Relaxed surfaces of Zr2Ge3 (Pmmn)

Miller indices refer to the conventional cell with roughly a = 3.9 Å, b = 3.8 Å, c = 50.6 Å. A slab's termination, or an adsorbate's site, needn't be the most stable one. Unless it was free, the lattice is the bulk crystal's, which may come from another functional.

A (001) slab with H added as an adsorbate (Ge48HZr32), relaxed in RPBE with the first 72 atoms held:
81
Lattice="3.8661 3.8926 0 -3.8661 3.8926 0 0 0 63.4335" pbc="T T F"
Ge -0.967 0.973 6.053
Ge -0.967 4.866 6.053
Ge -2.9 2.919 6.183
Ge 0.967 2.919 6.183
Zr -0.967 2.919 8.537
Zr 2.9 2.919 8.537
Ge 0.967 0.973 8.849
Ge 0.967 4.866 8.849
Ge -0.967 0.973 10.862
Ge -0.967 4.866 10.862
Zr -2.9 2.919 11.447
Zr 0.967 2.919 11.447
Zr -0.967 0.973 13.683
Zr -0.967 4.866 13.683
Ge -2.9 2.919 14.207
Ge 0.967 2.919 14.207
Ge -0.967 2.919 16.04
Ge 2.9 2.919 16.04
Zr 0.967 0.973 16.566
Zr 0.967 4.866 16.566
Zr -0.967 2.919 18.816
Zr 2.9 2.919 18.816
Ge 0.967 0.973 19.341
Ge 0.967 4.866 19.341
Ge -0.967 0.973 21.169
Ge -0.967 4.866 21.169
Zr -2.9 2.919 21.88
Zr 0.967 2.919 21.88
Ge 0.967 0.973 24.088
Ge -0.967 2.919 24.073
Ge 2.9 2.919 24.073
Ge 0.967 4.866 24.088
Zr -0.967 0.973 26.287
Zr -0.967 4.866 26.287
Ge -2.9 2.919 26.989
Ge 0.967 2.919 26.989
Ge -0.967 2.919 28.819
Ge 2.9 2.919 28.819
Zr 0.967 0.973 29.333
Zr 0.967 4.866 29.333
Zr -0.967 2.919 31.601
Zr 2.9 2.919 31.601
Ge 0.967 0.973 32.115
Ge 0.967 4.866 32.115
Ge -0.967 0.973 33.945
Ge -0.967 4.866 33.945
Zr -2.9 2.919 34.647
Zr 0.967 2.919 34.647
Ge -0.967 2.919 36.846
Ge 2.9 2.919 36.846
Ge 0.967 0.973 36.861
Ge 0.967 4.866 36.861
Zr -0.967 0.973 39.054
Zr -0.967 4.866 39.054
Ge -2.9 2.919 39.764
Ge 0.967 2.919 39.764
Ge -0.967 2.919 41.593
Ge 2.9 2.919 41.593
Zr 0.967 0.973 42.117
Zr 0.967 4.866 42.117
Zr -0.967 2.919 44.368
Zr 2.9 2.919 44.368
Ge 0.967 0.973 44.894
Ge 0.967 4.866 44.894
Ge -0.967 0.973 46.727
Ge -0.967 4.866 46.727
Zr -2.9 2.919 47.25
Zr 0.967 2.919 47.25
Zr -0.967 0.973 49.487
Zr -0.967 4.866 49.487
Ge -2.9 2.919 50.071
Ge 0.967 2.919 50.071
Ge -1.004 2.919 51.966
Ge -0.923 6.812 51.963
Zr 0.972 1.011 52.499
Zr 0.972 4.828 52.499
Ge -0.957 0.987 54.685
Ge 0.998 2.919 54.675
Ge -0.957 4.852 54.685
Ge -2.887 2.919 55.069
H 0.967 2.919 56.233

A (001) slab with H added as an adsorbate (Ge48HZr32), relaxed in RPBE with the first 72 atoms held:
81
Lattice="3.8661 3.8926 0 -3.8661 3.8926 0 0 0 63.4335" pbc="T T F"
Ge -0.967 0.973 6.053
Ge -0.967 4.866 6.053
Ge -2.9 2.919 6.183
Ge 0.967 2.919 6.183
Zr -0.967 2.919 8.537
Zr 2.9 2.919 8.537
Ge 0.967 0.973 8.849
Ge 0.967 4.866 8.849
Ge -0.967 0.973 10.862
Ge -0.967 4.866 10.862
Zr -2.9 2.919 11.447
Zr 0.967 2.919 11.447
Zr -0.967 0.973 13.683
Zr -0.967 4.866 13.683
Ge -2.9 2.919 14.207
Ge 0.967 2.919 14.207
Ge -0.967 2.919 16.04
Ge 2.9 2.919 16.04
Zr 0.967 0.973 16.566
Zr 0.967 4.866 16.566
Zr -0.967 2.919 18.816
Zr 2.9 2.919 18.816
Ge 0.967 0.973 19.341
Ge 0.967 4.866 19.341
Ge -0.967 0.973 21.169
Ge -0.967 4.866 21.169
Zr -2.9 2.919 21.88
Zr 0.967 2.919 21.88
Ge 0.967 0.973 24.088
Ge -0.967 2.919 24.073
Ge 2.9 2.919 24.073
Ge 0.967 4.866 24.088
Zr -0.967 0.973 26.287
Zr -0.967 4.866 26.287
Ge -2.9 2.919 26.989
Ge 0.967 2.919 26.989
Ge -0.967 2.919 28.819
Ge 2.9 2.919 28.819
Zr 0.967 0.973 29.333
Zr 0.967 4.866 29.333
Zr -0.967 2.919 31.601
Zr 2.9 2.919 31.601
Ge 0.967 0.973 32.115
Ge 0.967 4.866 32.115
Ge -0.967 0.973 33.945
Ge -0.967 4.866 33.945
Zr -2.9 2.919 34.647
Zr 0.967 2.919 34.647
Ge -0.967 2.919 36.846
Ge 2.9 2.919 36.846
Ge 0.967 0.973 36.861
Ge 0.967 4.866 36.861
Zr -0.967 0.973 39.054
Zr -0.967 4.866 39.054
Ge -2.9 2.919 39.764
Ge 0.967 2.919 39.764
Ge -0.967 2.919 41.593
Ge 2.9 2.919 41.593
Zr 0.967 0.973 42.117
Zr 0.967 4.866 42.117
Zr -0.967 2.919 44.368
Zr 2.9 2.919 44.368
Ge 0.967 0.973 44.894
Ge 0.967 4.866 44.894
Ge -0.967 0.973 46.727
Ge -0.967 4.866 46.727
Zr -2.9 2.919 47.25
Zr 0.967 2.919 47.25
Zr -0.967 0.973 49.487
Zr -0.967 4.866 49.487
Ge -2.9 2.919 50.071
Ge 0.967 2.919 50.071
Ge -1.04 2.919 51.937
Ge -0.888 6.812 51.946
Zr 0.969 1.059 52.513
Zr 0.969 4.78 52.513
H 0.939 2.919 53.499
Ge -2.896 2.919 54.839
Ge -0.967 4.87 54.814
Ge 2.899 4.861 54.814
Ge 0.964 2.919 55.317

A (001) slab with OH added as an adsorbate (Ge48HOZr32), relaxed in RPBE with the first 72 atoms held:
82
Lattice="3.8661 3.8926 0 -3.8661 3.8926 0 0 0 63.4335" pbc="T T F"
Ge -0.967 0.973 6.053
Ge -0.967 4.866 6.053
Ge -2.9 2.919 6.183
Ge 0.967 2.919 6.183
Zr -0.967 2.919 8.537
Zr 2.9 2.919 8.537
Ge 0.967 0.973 8.849
Ge 0.967 4.866 8.849
Ge -0.967 0.973 10.862
Ge -0.967 4.866 10.862
Zr -2.9 2.919 11.447
Zr 0.967 2.919 11.447
Zr -0.967 0.973 13.683
Zr -0.967 4.866 13.683
Ge -2.9 2.919 14.207
Ge 0.967 2.919 14.207
Ge -0.967 2.919 16.04
Ge 2.9 2.919 16.04
Zr 0.967 0.973 16.566
Zr 0.967 4.866 16.566
Zr -0.967 2.919 18.816
Zr 2.9 2.919 18.816
Ge 0.967 0.973 19.341
Ge 0.967 4.866 19.341
Ge -0.967 0.973 21.169
Ge -0.967 4.866 21.169
Zr -2.9 2.919 21.88
Zr 0.967 2.919 21.88
Ge 0.967 0.973 24.088
Ge -0.967 2.919 24.073
Ge 2.9 2.919 24.073
Ge 0.967 4.866 24.088
Zr -0.967 0.973 26.287
Zr -0.967 4.866 26.287
Ge -2.9 2.919 26.989
Ge 0.967 2.919 26.989
Ge -0.967 2.919 28.819
Ge 2.9 2.919 28.819
Zr 0.967 0.973 29.333
Zr 0.967 4.866 29.333
Zr -0.967 2.919 31.601
Zr 2.9 2.919 31.601
Ge 0.967 0.973 32.115
Ge 0.967 4.866 32.115
Ge -0.967 0.973 33.945
Ge -0.967 4.866 33.945
Zr -2.9 2.919 34.647
Zr 0.967 2.919 34.647
Ge -0.967 2.919 36.846
Ge 2.9 2.919 36.846
Ge 0.967 0.973 36.861
Ge 0.967 4.866 36.861
Zr -0.967 0.973 39.054
Zr -0.967 4.866 39.054
Ge -2.9 2.919 39.764
Ge 0.967 2.919 39.764
Ge -0.967 2.919 41.593
Ge 2.9 2.919 41.593
Zr 0.967 0.973 42.117
Zr 0.967 4.866 42.117
Zr -0.967 2.919 44.368
Zr 2.9 2.919 44.368
Ge 0.967 0.973 44.894
Ge 0.967 4.866 44.894
Ge -0.967 0.973 46.727
Ge -0.967 4.866 46.727
Zr -2.9 2.919 47.25
Zr 0.967 2.919 47.25
Zr -0.967 0.973 49.487
Zr -0.967 4.866 49.487
Ge -2.9 2.919 50.071
Ge 0.967 2.919 50.071
Ge -1.012 2.909 51.987
Ge -0.921 6.801 51.987
Zr 0.967 4.801 52.418
Zr 0.967 1.016 52.551
Ge 0.967 2.921 54.691
Ge -0.913 4.859 54.725
Ge 2.846 4.859 54.725
Ge 0.967 6.727 54.783
O 0.967 2.695 56.53
H 0.967 3.567 56.963

A (001) slab with OH added as an adsorbate (Ge48HOZr32), relaxed in RPBE with the first 72 atoms held:
82
Lattice="3.8661 3.8926 0 -3.8661 3.8926 0 0 0 63.4335" pbc="T T F"
Ge -0.967 0.973 6.053
Ge -0.967 4.866 6.053
Ge -2.9 2.919 6.183
Ge 0.967 2.919 6.183
Zr -0.967 2.919 8.537
Zr 2.9 2.919 8.537
Ge 0.967 0.973 8.849
Ge 0.967 4.866 8.849
Ge -0.967 0.973 10.862
Ge -0.967 4.866 10.862
Zr -2.9 2.919 11.447
Zr 0.967 2.919 11.447
Zr -0.967 0.973 13.683
Zr -0.967 4.866 13.683
Ge -2.9 2.919 14.207
Ge 0.967 2.919 14.207
Ge -0.967 2.919 16.04
Ge 2.9 2.919 16.04
Zr 0.967 0.973 16.566
Zr 0.967 4.866 16.566
Zr -0.967 2.919 18.816
Zr 2.9 2.919 18.816
Ge 0.967 0.973 19.341
Ge 0.967 4.866 19.341
Ge -0.967 0.973 21.169
Ge -0.967 4.866 21.169
Zr -2.9 2.919 21.88
Zr 0.967 2.919 21.88
Ge 0.967 0.973 24.088
Ge -0.967 2.919 24.073
Ge 2.9 2.919 24.073
Ge 0.967 4.866 24.088
Zr -0.967 0.973 26.287
Zr -0.967 4.866 26.287
Ge -2.9 2.919 26.989
Ge 0.967 2.919 26.989
Ge -0.967 2.919 28.819
Ge 2.9 2.919 28.819
Zr 0.967 0.973 29.333
Zr 0.967 4.866 29.333
Zr -0.967 2.919 31.601
Zr 2.9 2.919 31.601
Ge 0.967 0.973 32.115
Ge 0.967 4.866 32.115
Ge -0.967 0.973 33.945
Ge -0.967 4.866 33.945
Zr -2.9 2.919 34.647
Zr 0.967 2.919 34.647
Ge -0.967 2.919 36.846
Ge 2.9 2.919 36.846
Ge 0.967 0.973 36.861
Ge 0.967 4.866 36.861
Zr -0.967 0.973 39.054
Zr -0.967 4.866 39.054
Ge -2.9 2.919 39.764
Ge 0.967 2.919 39.764
Ge -0.967 2.919 41.593
Ge 2.9 2.919 41.593
Zr 0.967 0.973 42.117
Zr 0.967 4.866 42.117
Zr -0.967 2.919 44.368
Zr 2.9 2.919 44.368
Ge 0.967 0.973 44.894
Ge 0.967 4.866 44.894
Ge -0.967 0.973 46.727
Ge -0.967 4.866 46.727
Zr -2.9 2.919 47.25
Zr 0.967 2.919 47.25
Zr -0.967 0.973 49.487
Zr -0.967 4.866 49.487
Ge -2.9 2.919 50.071
Ge 0.967 2.919 50.071
Ge -1.004 2.923 51.991
Ge -0.931 6.809 51.992
Zr 0.961 1.012 52.479
Zr 0.97 4.827 52.469
Ge -0.965 0.976 54.71
Ge 0.981 2.924 54.664
Ge -0.961 4.867 54.731
Ge -2.89 2.911 54.878
O 0.869 2.892 56.518
H 1.719 3.194 56.886
